Relaxed structures: Fd-3m LaRh2(110) on F-43m CdTe(110)

3 cells of LaRh2(110) on 4 of CdTe(110), with [1-1-2] along [1-10]; the film is strained by −1.2% and −1.2% in the plane and +1.3% along its normal. The learned potential PET-MAD placed the film on the substrate, for up to three pairs of terminations. DFT then relaxed up to 6 Å on each side of the interface, with the rest of the substrate held and the rest of the film rigid, and the same atoms of each slab alone.

The interface (40 Cd, 30 La, 60 Rh and 40 Te atoms), relaxed in r2SCAN+rVV10:
170
Lattice="9.2304 0 0 0 13.0538 0 0 0 48" pbc="T T F"
Te 4.613 5.041 6.54
Te 9.228 5.041 6.54
Te 4.613 11.568 6.54
Te 9.228 11.568 6.54
Cd 2.304 3.733 7.346
Cd 6.919 3.733 7.346
Cd 2.304 10.26 7.346
Cd 6.919 10.26 7.346
Cd 4.614 6.459 8.96
Cd 9.229 6.459 8.96
Cd 4.614 12.986 8.96
Cd 9.229 12.986 8.96
Te 2.305 1.579 9.088
Te 6.92 1.579 9.088
Te 2.305 8.106 9.088
Te 6.92 8.106 9.088
Cd 2.308 3.264 11.35
Cd 6.923 3.264 11.35
Te 0 4.895 11.35
Te 4.615 4.895 11.35
Cd 2.308 9.79 11.35
Cd 6.923 9.79 11.35
Te 0 11.422 11.35
Te 4.615 11.422 11.35
Cd 0 0 13.658
Cd 4.615 0 13.658
Te 2.308 1.632 13.658
Te 6.923 1.632 13.658
Cd 0 6.527 13.658
Cd 4.615 6.527 13.658
Te 2.308 8.159 13.658
Te 6.923 8.159 13.658
Cd 2.308 3.264 15.965
Cd 6.923 3.264 15.965
Te 0 4.895 15.965
Te 4.615 4.895 15.965
Cd 2.308 9.79 15.965
Cd 6.923 9.79 15.965
Te 0 11.422 15.965
Te 4.615 11.422 15.965
Cd 0 0 18.273
Cd 4.615 0 18.273
Te 2.308 1.632 18.273
Te 6.923 1.632 18.273
Cd 0 6.527 18.273
Cd 4.615 6.527 18.273
Te 2.308 8.159 18.273
Te 6.923 8.159 18.273
Cd 2.308 3.264 20.581
Cd 6.923 3.264 20.581
Te 0 4.895 20.581
Te 4.615 4.895 20.581
Cd 2.308 9.79 20.581
Cd 6.923 9.79 20.581
Te 0 11.422 20.581
Te 4.615 11.422 20.581
Cd 0 0 22.888
Cd 4.615 0 22.888
Te 2.308 1.632 22.888
Te 6.923 1.632 22.888
Cd 0 6.527 22.888
Cd 4.615 6.527 22.888
Te 2.308 8.159 22.888
Te 6.923 8.159 22.888
Cd 2.314 9.994 25.002
Cd 6.817 3.412 25.071
Te 9.206 4.885 25.088
Cd 2.334 3.273 25.196
Te 4.787 11.36 25.185
Te 4.535 5.034 25.302
Cd 7.151 9.581 25.322
Te 9.201 11.519 25.276
Cd 4.117 0.389 27.037
Te 6.535 1.923 27.494
Cd 0.738 6.159 27.474
Te 2.196 8.769 27.575
Te 1.598 2.026 27.699
Te 6.846 7.876 27.657
Cd 3.856 5.296 28.114
Cd 0.296 11.751 28.109
La 5.68 10.847 28.703
Rh 4.386 8.428 29.027
Rh 9.107 8.574 29.014
Rh 7.193 12.853 29.112
Rh 1.416 4.179 29.181
Rh 2.605 13.024 29.153
Rh 5.915 3.854 29.294
La 7.971 5.797 30.147
La 8.318 2.403 30.212
La 4.886 1.254 30.333
Rh 6.732 8.428 30.292
La 2.053 6.948 30.42
La 2.288 10.335 30.443
Rh 8.236 10.674 30.423
Rh 5.14 6.265 30.46
Rh 1.957 2.031 30.6
Rh 0.371 12.903 30.619
Rh 3.564 4.154 30.652
Rh 1.192 4.233 31.845
Rh 4.386 8.531 31.778
Rh 8.929 8.522 31.773
Rh 7.298 12.806 31.826
Rh 5.84 4.177 31.909
Rh 2.709 12.855 31.885
La 6.356 10.3 32.808
Rh 6.609 1.996 33.121
Rh 8.135 4.173 33.147
Rh 1.993 8.515 33.135
La 0.395 1.478 33.22
La 3.545 2.526 33.217
La 3.534 5.846 33.186
Rh 0.409 6.356 33.154
La 6.659 6.943 33.153
Rh 3.486 10.706 33.214
La 0.38 11.177 33.159
Rh 5.014 12.922 33.196
Rh 1.204 4.181 34.534
Rh 5.822 4.176 34.541
Rh 4.28 8.533 34.534
Rh 8.899 8.527 34.541
Rh 2.746 12.878 34.541
Rh 7.357 12.884 34.534
La 5.042 1.466 35.907
Rh 1.979 2.004 35.904
La 8.141 2.541 35.903
Rh 3.511 4.18 35.903
La 8.119 5.817 35.907
Rh 5.056 6.356 35.904
La 1.987 6.892 35.903
Rh 6.588 8.531 35.903
La 1.966 10.168 35.907
Rh 8.132 10.707 35.904
La 5.064 11.244 35.903
Rh 0.435 12.883 35.903
Rh 1.182 4.192 37.28
Rh 5.843 4.161 37.277
Rh 4.259 8.543 37.28
Rh 8.92 8.512 37.277
Rh 2.767 12.863 37.277
Rh 7.336 12.895 37.28
La 0.416 1.473 38.55
La 3.536 2.531 38.556
La 3.493 5.824 38.55
La 6.612 6.882 38.556
La 6.57 10.175 38.55
La 0.459 11.233 38.556
Rh 6.592 2.003 38.719
Rh 8.127 4.183 38.722
Rh 0.439 6.354 38.719
Rh 1.974 8.534 38.722
Rh 3.516 10.705 38.719
Rh 5.051 12.886 38.722
Rh 1.205 4.18 40.015
Rh 5.819 4.177 40.012
Rh 4.282 8.531 40.015
Rh 8.896 8.528 40.012
Rh 2.743 12.879 40.012
Rh 7.359 12.882 40.015
Rh 2 2.008 41.217
Rh 3.514 4.208 41.221
Rh 5.077 6.36 41.217
Rh 6.59 8.559 41.221
Rh 8.154 10.711 41.217
Rh 0.437 12.911 41.221
La 4.789 1.671 41.446
La 8.374 2.399 41.399
La 7.866 6.022 41.446
La 2.22 6.751 41.399
La 1.712 10.373 41.446
La 5.297 11.102 41.399

The strained slab of Fd-3m LaRh2(110) alone (30 La and 60 Rh atoms), relaxed in r2SCAN+rVV10:
90
Lattice="9.2304 0 0 0 13.0538 0 0 0 25.6" pbc="T T F"
Rh 5.949 4.12 6.723
Rh 1.089 4.282 6.719
Rh 9.026 8.472 6.723
Rh 4.163 8.636 6.72
Rh 2.874 12.821 6.724
Rh 7.242 12.987 6.719
La 4.915 1.587 7.475
La 8.281 2.472 7.467
La 7.989 5.937 7.476
La 2.124 6.824 7.473
La 1.836 10.289 7.47
La 5.203 11.174 7.465
Rh 1.982 2.028 7.966
Rh 3.518 4.205 7.957
Rh 5.057 6.38 7.965
Rh 6.594 8.556 7.956
Rh 8.134 10.731 7.965
Rh 0.442 12.907 7.957
Rh 1.193 4.219 9.292
Rh 5.843 4.19 9.295
Rh 8.919 8.541 9.295
Rh 4.27 8.572 9.292
Rh 2.766 12.892 9.296
Rh 7.347 12.923 9.292
La 0.399 1.517 10.545
Rh 6.595 2.03 10.549
La 3.561 2.541 10.547
Rh 8.133 4.206 10.549
La 3.476 5.868 10.546
Rh 0.442 6.381 10.549
La 6.637 6.893 10.547
Rh 1.98 8.557 10.549
La 6.552 10.22 10.544
Rh 3.519 10.732 10.55
La 0.484 11.243 10.546
Rh 5.056 12.908 10.549
Rh 1.21 4.207 11.964
Rh 5.829 4.202 11.971
Rh 4.287 8.559 11.964
Rh 8.905 8.553 11.971
Rh 2.752 12.904 11.971
Rh 7.363 12.91 11.964
La 5.048 1.492 13.337
Rh 1.985 2.03 13.334
La 8.147 2.567 13.333
Rh 3.518 4.206 13.333
La 8.125 5.843 13.337
Rh 5.062 6.382 13.334
La 1.993 6.919 13.333
Rh 6.594 8.557 13.333
La 1.972 10.194 13.337
Rh 8.139 10.733 13.334
La 5.07 11.27 13.333
Rh 0.441 12.909 13.333
Rh 1.188 4.218 14.71
Rh 5.849 4.187 14.707
Rh 8.926 8.538 14.707
Rh 4.265 8.569 14.71
Rh 2.773 12.889 14.707
Rh 7.342 12.921 14.71
La 0.422 1.499 15.98
La 3.542 2.557 15.987
La 3.499 5.85 15.98
La 6.618 6.908 15.987
La 6.576 10.201 15.98
La 0.465 11.259 15.987
Rh 6.599 2.029 16.149
Rh 0.445 6.38 16.149
Rh 3.522 10.731 16.149
Rh 8.134 4.209 16.152
Rh 1.98 8.56 16.152
Rh 5.057 12.912 16.152
Rh 1.211 4.206 17.445
Rh 5.825 4.203 17.442
Rh 4.288 8.557 17.445
Rh 8.902 8.554 17.442
Rh 2.749 12.905 17.442
Rh 7.365 12.909 17.445
Rh 2.006 2.034 18.647
Rh 5.083 6.386 18.647
Rh 8.16 10.737 18.647
Rh 3.52 4.234 18.651
Rh 6.596 8.586 18.651
Rh 0.443 12.937 18.651
La 8.38 2.425 18.829
La 2.226 6.777 18.829
La 5.303 11.128 18.829
La 4.795 1.697 18.876
La 7.872 6.048 18.876
La 1.718 10.399 18.876

The interface (40 Cd, 30 La, 60 Rh and 40 Te atoms), relaxed in r2SCAN+rVV10:
170
Lattice="9.2304 0 0 0 13.0538 0 0 0 50.4" pbc="T T F"
Te 4.613 5.041 7.608
Te 9.228 5.041 7.608
Te 4.613 11.568 7.608
Te 9.228 11.568 7.608
Cd 2.304 3.733 8.414
Cd 6.919 3.733 8.414
Cd 2.304 10.26 8.414
Cd 6.919 10.26 8.414
Cd 4.614 6.459 10.028
Cd 9.229 6.459 10.028
Cd 4.614 12.986 10.028
Cd 9.229 12.986 10.028
Te 2.305 1.579 10.156
Te 6.92 1.579 10.156
Te 2.305 8.106 10.156
Te 6.92 8.106 10.156
Cd 2.308 3.264 12.418
Cd 6.923 3.264 12.418
Te 0 4.895 12.418
Te 4.615 4.895 12.418
Cd 2.308 9.79 12.418
Cd 6.923 9.79 12.418
Te 0 11.422 12.418
Te 4.615 11.422 12.418
Cd 0 0 14.726
Cd 4.615 0 14.726
Te 2.308 1.632 14.726
Te 6.923 1.632 14.726
Cd 0 6.527 14.726
Cd 4.615 6.527 14.726
Te 2.308 8.159 14.726
Te 6.923 8.159 14.726
Cd 2.308 3.264 17.034
Cd 6.923 3.264 17.034
Te 0 4.895 17.034
Te 4.615 4.895 17.034
Cd 2.308 9.79 17.034
Cd 6.923 9.79 17.034
Te 0 11.422 17.034
Te 4.615 11.422 17.034
Cd 0 0 19.341
Cd 4.615 0 19.341
Te 2.308 1.632 19.341
Te 6.923 1.632 19.341
Cd 0 6.527 19.341
Cd 4.615 6.527 19.341
Te 2.308 8.159 19.341
Te 6.923 8.159 19.341
Cd 2.308 3.264 21.649
Cd 6.923 3.264 21.649
Te 0 4.895 21.649
Te 4.615 4.895 21.649
Cd 2.308 9.79 21.649
Cd 6.923 9.79 21.649
Te 0 11.422 21.649
Te 4.615 11.422 21.649
Cd 0 0 23.956
Cd 4.615 0 23.956
Te 2.308 1.632 23.956
Te 6.923 1.632 23.956
Cd 0 6.527 23.956
Cd 4.615 6.527 23.956
Te 2.308 8.159 23.956
Te 6.923 8.159 23.956
Te 0.183 11.241 26.049
Cd 7.198 3.42 26.093
Te 4.637 4.68 26.111
Cd 2.642 9.785 26.133
Cd 6.874 10 26.245
Cd 2.141 3.111 26.398
Te 0.082 5.176 26.482
Te 4.611 11.692 26.513
Te 7.063 1.335 28.02
Te 2.908 7.795 28.172
Cd 1.515 11.673 28.469
Cd 4.841 2.914 28.614
Cd 5.197 6.018 28.589
Cd 8.562 6.799 28.895
Te 1.418 2.179 29.097
Te 7.336 10.676 29.329
La 4.709 12.821 30.198
La 7.796 3.798 30.531
La 2.222 5.042 30.597
Rh 2.059 13.041 30.632
La 4.97 8.941 30.66
La 8.272 0.438 30.83
Rh 3.49 2.247 30.776
Rh 4.975 4.421 30.84
Rh 6.645 6.462 30.751
Rh 8.042 8.649 30.844
Rh 0.409 10.941 30.817
La 1.623 8.544 30.898
Rh 9.028 6.41 31.892
Rh 1.176 2.159 32.103
Rh 5.775 2.213 32.098
Rh 4.362 6.61 32.13
Rh 7.273 10.9 32.124
Rh 2.732 10.976 32.122
Rh 6.577 0.03 33.393
La 3.595 0.517 33.44
Rh 8.118 2.21 33.422
Rh 0.457 4.339 33.389
Rh 2.007 6.529 33.382
Rh 3.488 8.751 33.443
Rh 5.033 10.919 33.395
La 3.455 3.836 33.537
La 6.574 8.235 33.523
La 0.448 12.53 33.55
La 6.675 4.899 33.55
La 0.381 9.26 33.624
Rh 8.906 6.554 34.729
Rh 1.211 2.17 34.792
Rh 5.814 2.216 34.787
Rh 4.284 6.556 34.803
Rh 2.736 10.904 34.801
Rh 7.347 10.922 34.806
Rh 1.982 0.027 36.191
La 8.144 0.564 36.19
Rh 3.514 2.203 36.19
La 8.122 3.84 36.194
Rh 5.058 4.378 36.191
La 1.99 4.915 36.19
Rh 6.591 6.554 36.19
La 1.968 8.191 36.194
Rh 8.135 8.729 36.191
La 5.067 9.267 36.19
Rh 0.438 10.906 36.19
La 5.045 12.542 36.194
Rh 1.21 2.198 37.56
Rh 5.822 2.204 37.554
Rh 4.287 6.55 37.56
Rh 8.899 6.555 37.554
Rh 2.745 10.907 37.554
Rh 7.364 10.901 37.56
Rh 6.591 0.025 38.97
La 3.574 0.528 38.983
Rh 8.128 2.201 38.971
La 3.451 3.879 38.986
Rh 0.438 4.376 38.97
La 6.65 4.879 38.983
Rh 1.974 6.553 38.971
La 6.528 8.23 38.986
Rh 3.514 8.728 38.97
La 0.497 9.231 38.983
Rh 5.051 10.904 38.971
La 0.374 12.581 38.986
Rh 1.169 2.227 40.267
Rh 5.855 2.173 40.261
Rh 8.931 6.524 40.261
Rh 4.246 6.578 40.267
Rh 2.778 10.875 40.261
Rh 7.322 10.93 40.267
Rh 1.974 0.022 41.544
Rh 3.51 2.198 41.548
Rh 5.051 4.374 41.544
Rh 6.587 6.549 41.548
Rh 8.127 8.725 41.544
Rh 0.433 10.9 41.548
La 8.286 0.453 42.106
La 7.964 3.945 42.105
La 2.132 4.804 42.106
La 1.811 8.297 42.105
La 5.209 9.155 42.106
La 4.887 12.648 42.105
Rh 5.906 2.135 42.793
Rh 1.115 2.253 42.801
Rh 8.983 6.487 42.793
Rh 4.191 6.604 42.801
Rh 2.829 10.838 42.793
Rh 7.268 10.955 42.801

The strained slab of Fd-3m LaRh2(110) alone (30 La and 60 Rh atoms), relaxed in r2SCAN+rVV10:
90
Lattice="9.2304 0 0 0 13.0538 0 0 0 25.6" pbc="T T F"
La 8.535 0.643 6.799
La 8.048 4.248 6.775
La 2.386 4.995 6.796
La 1.887 8.6 6.77
La 5.456 9.343 6.799
La 4.967 12.949 6.774
Rh 2.416 0.195 6.978
Rh 3.538 2.668 6.977
Rh 5.494 4.546 6.979
Rh 6.614 7.019 6.976
Rh 8.569 8.897 6.977
Rh 0.461 11.371 6.977
Rh 5.869 2.213 8.156
Rh 1.231 2.251 8.162
Rh 4.307 6.602 8.162
Rh 8.945 6.564 8.155
Rh 2.792 10.916 8.155
Rh 7.384 10.953 8.163
Rh 6.6 0.024 9.476
Rh 8.145 2.193 9.452
Rh 0.446 4.375 9.476
Rh 1.991 6.544 9.451
Rh 3.523 8.727 9.475
Rh 5.068 10.895 9.452
La 3.559 0.547 9.661
La 3.506 3.845 9.659
La 6.635 4.897 9.661
La 6.583 8.196 9.659
La 0.483 9.249 9.661
La 0.43 12.547 9.659
Rh 1.191 2.192 10.89
Rh 5.85 2.184 10.891
Rh 4.268 6.543 10.89
Rh 8.927 6.535 10.891
Rh 2.774 10.886 10.891
Rh 7.345 10.894 10.89
Rh 1.989 0.017 12.287
La 8.152 0.554 12.287
Rh 3.522 2.193 12.287
La 8.13 3.829 12.291
Rh 5.066 4.368 12.287
La 1.998 4.905 12.287
Rh 6.599 6.544 12.287
La 1.976 8.181 12.291
Rh 8.143 8.719 12.287
La 5.075 9.256 12.287
Rh 0.445 10.895 12.287
La 5.053 12.532 12.291
Rh 1.218 2.188 13.656
Rh 5.829 2.194 13.65
Rh 4.295 6.539 13.656
Rh 8.906 6.545 13.65
Rh 2.753 10.896 13.65
Rh 7.371 10.891 13.656
Rh 6.599 0.015 15.067
La 3.581 0.518 15.079
Rh 8.136 2.191 15.068
La 3.459 3.868 15.082
Rh 0.445 4.366 15.067
La 6.658 4.869 15.079
Rh 1.982 6.542 15.068
La 6.536 8.22 15.082
Rh 3.522 8.717 15.067
La 0.504 9.22 15.079
Rh 5.059 10.894 15.068
La 0.382 12.571 15.082
Rh 1.177 2.217 16.363
Rh 5.862 2.163 16.357
Rh 8.939 6.514 16.357
Rh 4.253 6.568 16.363
Rh 2.785 10.865 16.357
Rh 7.33 10.919 16.363
Rh 1.981 0.012 17.641
Rh 3.518 2.188 17.644
Rh 5.058 4.363 17.641
Rh 6.595 6.539 17.644
Rh 8.135 8.715 17.641
Rh 0.441 10.89 17.644
La 8.294 0.443 18.203
La 7.972 3.935 18.202
La 2.14 4.794 18.203
La 1.818 8.286 18.202
La 5.217 9.145 18.203
La 4.895 12.638 18.202
Rh 5.914 2.125 18.89
Rh 1.122 2.242 18.898
Rh 8.99 6.476 18.89
Rh 4.199 6.594 18.898
Rh 2.837 10.827 18.89
Rh 7.276 10.945 18.898

The interface (40 Cd, 30 La, 60 Rh and 40 Te atoms), relaxed in r2SCAN+rVV10:
170
Lattice="9.2304 0 0 0 13.0538 0 0 0 50.4" pbc="T T F"
Te 4.613 5.041 7.328
Te 9.228 5.041 7.328
Te 4.613 11.568 7.328
Te 9.228 11.568 7.328
Cd 2.304 3.733 8.134
Cd 6.919 3.733 8.134
Cd 2.304 10.26 8.134
Cd 6.919 10.26 8.134
Cd 4.614 6.459 9.748
Cd 9.229 6.459 9.748
Cd 4.614 12.986 9.748
Cd 9.229 12.986 9.748
Te 2.305 1.579 9.876
Te 6.92 1.579 9.876
Te 2.305 8.106 9.876
Te 6.92 8.106 9.876
Cd 2.308 3.264 12.139
Cd 6.923 3.264 12.139
Te 0 4.895 12.139
Te 4.615 4.895 12.139
Cd 2.308 9.79 12.139
Cd 6.923 9.79 12.139
Te 0 11.422 12.139
Te 4.615 11.422 12.139
Cd 0 0 14.446
Cd 4.615 0 14.446
Te 2.308 1.632 14.446
Te 6.923 1.632 14.446
Cd 0 6.527 14.446
Cd 4.615 6.527 14.446
Te 2.308 8.159 14.446
Te 6.923 8.159 14.446
Cd 2.308 3.264 16.754
Cd 6.923 3.264 16.754
Te 0 4.895 16.754
Te 4.615 4.895 16.754
Cd 2.308 9.79 16.754
Cd 6.923 9.79 16.754
Te 0 11.422 16.754
Te 4.615 11.422 16.754
Cd 0 0 19.061
Cd 4.615 0 19.061
Te 2.308 1.632 19.061
Te 6.923 1.632 19.061
Cd 0 6.527 19.061
Cd 4.615 6.527 19.061
Te 2.308 8.159 19.061
Te 6.923 8.159 19.061
Cd 2.308 3.264 21.369
Cd 6.923 3.264 21.369
Te 0 4.895 21.369
Te 4.615 4.895 21.369
Cd 2.308 9.79 21.369
Cd 6.923 9.79 21.369
Te 0 11.422 21.369
Te 4.615 11.422 21.369
Cd 0 0 23.677
Cd 4.615 0 23.677
Te 2.308 1.632 23.677
Te 6.923 1.632 23.677
Cd 0 6.527 23.677
Cd 4.615 6.527 23.677
Te 2.308 8.159 23.677
Te 6.923 8.159 23.677
Cd 7.077 3.548 25.72
Te 4.575 4.801 25.839
Cd 2.227 9.99 25.78
Te 4.644 11.428 25.944
Te 8.995 11.366 25.968
Te 0.228 4.964 26.087
Cd 6.705 9.518 26.134
Cd 2.345 3.019 26.233
Cd 9.018 0.416 27.824
Cd 4.217 6.421 28.133
Te 6.99 2.253 28.273
Te 7.055 7.827 28.398
Te 2.507 8.981 28.369
Te 2.386 1.216 28.578
Cd 4.575 12.061 28.673
Cd 0.53 5.47 28.898
La 8.057 10.795 29.559
Rh 0.26 8.621 29.737
Rh 6.833 0.028 29.803
Rh 3.311 4.72 29.973
La 5.32 2.59 30.944
La 8.946 1.696 31.025
Rh 2.548 2.336 30.969
Rh 7.025 8.595 30.994
Rh 4.129 0.09 31.11
La 5.88 6.006 31.051
La 2.579 7.125 31.057
Rh 5.587 10.907 31.091
Rh 8.754 6.531 31.248
La 2.414 10.656 31.159
Rh 1.004 4.403 31.346
Rh 0.168 8.807 32.433
Rh 6.385 0.01 32.456
Rh 1.891 0.171 32.538
Rh 7.951 4.391 32.529
Rh 4.902 8.82 32.505
Rh 3.276 4.372 32.593
La 7.41 10.575 33.554
Rh 7.106 2.229 33.731
Rh 2.536 8.781 33.718
Rh 8.744 0.127 33.765
Rh 5.622 4.434 33.778
Rh 4.103 6.606 33.797
Rh 1.058 10.991 33.792
La 4.088 1.724 33.895
La 0.965 2.774 33.936
La 1.024 6.129 33.896
La 7.131 7.21 33.904
La 4.154 11.46 33.879
Rh 1.763 0.053 35.24
Rh 6.411 0.052 35.156
Rh 3.323 4.442 35.207
Rh 7.894 4.416 35.192
Rh 0.235 8.802 35.164
Rh 4.844 8.8 35.193
Rh 4.087 0.077 36.565
La 8.717 1.716 36.565
Rh 2.554 2.252 36.565
La 5.618 2.791 36.568
Rh 1.01 4.428 36.565
La 5.64 6.067 36.565
Rh 8.708 6.604 36.565
La 2.541 7.142 36.568
Rh 7.164 8.779 36.565
La 2.563 10.418 36.565
Rh 5.631 10.955 36.565
La 8.695 11.493 36.568
Rh 1.763 0.068 37.937
Rh 6.42 0.096 37.886
Rh 3.343 4.447 37.886
Rh 7.916 4.419 37.937
Rh 0.267 8.799 37.886
Rh 4.839 8.771 37.937
La 4.15 1.755 39.311
La 0.974 2.772 39.256
La 1.073 6.106 39.311
La 7.128 7.123 39.256
La 7.226 10.457 39.311
La 4.051 11.475 39.256
Rh 8.701 0.074 39.366
Rh 7.16 2.256 39.366
Rh 5.625 4.425 39.366
Rh 4.083 6.608 39.366
Rh 2.548 8.777 39.366
Rh 1.007 10.959 39.366
Rh 6.373 0.067 40.557
Rh 3.296 4.418 40.557
Rh 0.219 8.77 40.557
Rh 1.753 0.062 40.697
Rh 7.907 4.414 40.697
Rh 4.83 8.765 40.697
Rh 4.081 0.081 41.876
Rh 2.555 2.247 41.875
Rh 1.004 4.433 41.876
Rh 8.709 6.599 41.875
Rh 7.158 8.784 41.876
Rh 5.632 10.95 41.875
La 8.872 1.832 42.167
La 5.795 6.184 42.167
La 2.718 10.535 42.167
La 5.394 2.636 42.393
La 2.317 6.987 42.393
La 8.47 11.339 42.393
Rh 6.596 0.216 43.079
Rh 3.52 4.568 43.079
Rh 0.443 8.919 43.079

The strained slab of Fd-3m LaRh2(110) alone (30 La and 60 Rh atoms), relaxed in r2SCAN+rVV10:
90
Lattice="9.2304 0 0 0 13.0538 0 0 0 26.88" pbc="T T F"
La 7.764 10.803 6.59
Rh 0.124 9.022 7.129
Rh 6.65 12.92 7.127
Rh 3.538 4.712 7.265
La 5.429 2.625 8.072
La 2.421 7.035 8.102
La 5.854 6.121 8.237
La 8.87 1.351 8.347
Rh 4.197 0.171 8.405
Rh 2.645 2.316 8.448
Rh 8.818 6.605 8.439
La 2.264 10.697 8.369
Rh 1.045 4.393 8.501
Rh 7.079 8.693 8.526
Rh 5.495 10.9 8.524
Rh 7.947 4.408 9.649
Rh 1.89 0.121 9.722
Rh 6.437 0.079 9.747
Rh 4.765 8.742 9.692
Rh 3.333 4.448 9.816
Rh 0.278 8.772 9.758
La 7.45 10.592 10.738
Rh 8.783 0.136 11.043
Rh 7.176 2.273 10.981
Rh 5.656 4.437 10.97
Rh 4.109 6.599 11.036
Rh 2.558 8.749 11.044
La 4.164 1.725 11.106
La 0.997 2.813 11.062
La 1.043 6.098 11.089
La 7.152 7.194 11.118
Rh 1.116 10.978 11.073
La 4.164 11.437 11.091
Rh 6.444 0.073 12.41
Rh 3.359 4.419 12.434
Rh 7.941 4.442 12.399
Rh 0.242 8.801 12.415
Rh 4.896 8.802 12.4
Rh 1.823 0.092 12.457
Rh 4.125 0.091 13.794
La 8.755 1.73 13.794
Rh 2.593 2.267 13.795
La 5.656 2.805 13.798
Rh 1.049 4.442 13.794
La 5.678 6.081 13.794
Rh 8.746 6.618 13.795
La 2.58 7.156 13.798
Rh 7.202 8.793 13.794
La 2.601 10.432 13.794
Rh 5.67 10.969 13.795
La 8.733 11.508 13.798
Rh 6.459 0.11 15.116
Rh 3.382 4.462 15.116
Rh 0.305 8.813 15.116
Rh 1.801 0.082 15.167
Rh 7.955 4.433 15.167
Rh 4.878 8.785 15.167
La 4.188 1.769 16.541
La 1.012 2.786 16.486
La 1.111 6.12 16.541
La 7.166 7.137 16.486
La 7.265 10.471 16.541
La 4.089 11.489 16.486
Rh 8.74 0.088 16.596
Rh 7.199 2.27 16.596
Rh 5.663 4.439 16.596
Rh 4.122 6.622 16.596
Rh 2.586 8.791 16.596
Rh 1.045 10.973 16.596
Rh 6.411 0.081 17.787
Rh 3.334 4.432 17.787
Rh 0.258 8.784 17.787
Rh 1.792 0.076 17.926
Rh 7.945 4.428 17.926
Rh 4.868 8.779 17.926
Rh 4.119 0.095 19.106
Rh 2.594 2.261 19.104
Rh 1.042 4.447 19.106
Rh 8.747 6.613 19.104
Rh 7.196 8.798 19.106
Rh 5.67 10.964 19.104
La 8.91 1.846 19.397
La 5.833 6.197 19.397
La 2.756 10.549 19.397
La 5.432 2.65 19.623
La 2.355 7.001 19.623
La 8.509 11.353 19.623
Rh 6.635 0.23 20.309
Rh 3.558 4.582 20.309
Rh 0.481 8.933 20.309
